Relaxed surfaces of V2O5 (P21/m)

Miller indices refer to the conventional cell with roughly a = 11.6 Å, b = 3.5 Å, c = 18.8 Å, beta = 102.6°. A slab's termination, or an adsorbate's site, needn't be the most stable one. Unless it was free, the lattice is the bulk crystal's, which may come from another functional.

A (001) slab (40 O and 16 V atoms), relaxed in r2SCAN+rVV10:
56
Lattice="3.5433 0 0 0 11.4817 0 0 0 31.6134" pbc="T T F"
O 2.657 6.89 7.342
O 2.657 10.328 7.341
V 2.657 6.891 8.902
V 2.657 10.328 8.901
O 2.657 8.609 9.35
O 2.657 0.837 9.409
O 0.886 2.868 9.359
O 2.657 4.899 9.41
O 0.886 6.479 9.371
O 0.886 10.739 9.37
V 0.886 1.175 9.913
V 0.886 4.561 9.914
O 0.886 1.229 11.487
O 0.886 4.508 11.488
O 2.657 6.907 11.612
O 2.657 10.314 11.612
V 2.657 6.9 13.187
V 2.657 10.322 13.187
O 0.886 6.528 13.649
O 2.657 8.611 13.636
O 0.886 10.694 13.649
O 2.657 0.793 13.709
O 0.886 2.87 13.722
O 2.657 4.947 13.709
V 0.886 1.162 14.174
V 0.886 4.578 14.174
O 0.886 1.179 15.75
O 0.886 4.561 15.749
O 2.657 6.92 15.864
O 2.657 10.302 15.864
V 2.657 6.903 17.44
V 2.657 10.32 17.439
O 0.886 6.535 17.904
O 2.657 8.612 17.892
O 0.886 10.689 17.904
O 2.657 0.788 17.964
O 0.886 2.871 17.977
O 2.657 4.954 17.964
V 0.886 1.16 18.426
V 0.886 4.582 18.426
O 0.886 1.168 20.001
O 0.886 4.574 20.002
O 2.657 6.973 20.126
O 2.657 10.253 20.126
V 2.657 6.92 21.699
V 2.657 10.306 21.7
O 2.657 0.742 22.244
O 2.657 5.003 22.242
O 0.886 6.582 22.203
O 0.886 10.644 22.205
O 0.886 2.872 22.263
O 2.657 8.613 22.254
V 0.886 1.154 22.712
V 0.886 4.591 22.711
O 0.886 1.153 24.272
O 0.886 4.592 24.271

A (001) slab (40 O and 16 V atoms), relaxed in r2SCAN+rVV10:
56
Lattice="3.5433 0 0 0 11.4817 0 0 0 31.7824" pbc="T T F"
O 2.657 2.586 7.232
O 2.657 10.54 7.246
V 2.657 2.556 8.792
V 2.657 10.582 8.805
O 2.657 0.83 9.206
O 0.886 2.965 9.267
O 2.657 4.543 9.327
O 0.886 6.574 9.27
O 0.886 10.172 9.283
O 2.657 8.599 9.352
V 0.886 4.879 9.828
V 0.886 8.256 9.845
O 0.886 4.939 11.402
O 0.886 8.177 11.421
O 2.657 2.501 11.467
O 2.657 10.676 11.478
V 2.657 2.53 13.043
V 2.657 10.621 13.052
O 0.886 2.869 13.541
O 2.657 8.676 13.537
O 0.886 10.278 13.506
O 2.657 0.847 13.586
O 2.657 4.43 13.671
O 0.886 6.53 13.813
V 0.886 8.303 14.038
V 0.886 4.799 14.177
O 0.886 8.504 15.585
O 0.886 4.632 15.741
O 2.657 10.554 16.042
O 2.657 6.682 16.197
V 2.657 10.386 17.605
V 2.657 6.883 17.744
O 2.657 8.656 17.97
O 0.886 10.756 18.112
O 2.657 0.835 18.241
O 0.886 2.856 18.197
O 0.886 6.51 18.245
O 2.657 4.908 18.276
V 0.886 1.174 18.74
V 0.886 4.564 18.73
O 0.886 1.203 20.315
O 0.886 4.509 20.304
O 2.657 7.008 20.362
O 2.657 10.246 20.381
V 2.657 6.93 21.937
V 2.657 10.306 21.954
O 0.886 6.587 22.43
O 2.657 0.739 22.516
O 2.657 5.013 22.499
O 2.657 8.612 22.512
O 0.886 10.642 22.456
O 0.886 2.874 22.576
V 0.886 1.147 22.991
V 0.886 4.604 22.977
O 0.886 4.645 24.536
O 0.886 1.118 24.55
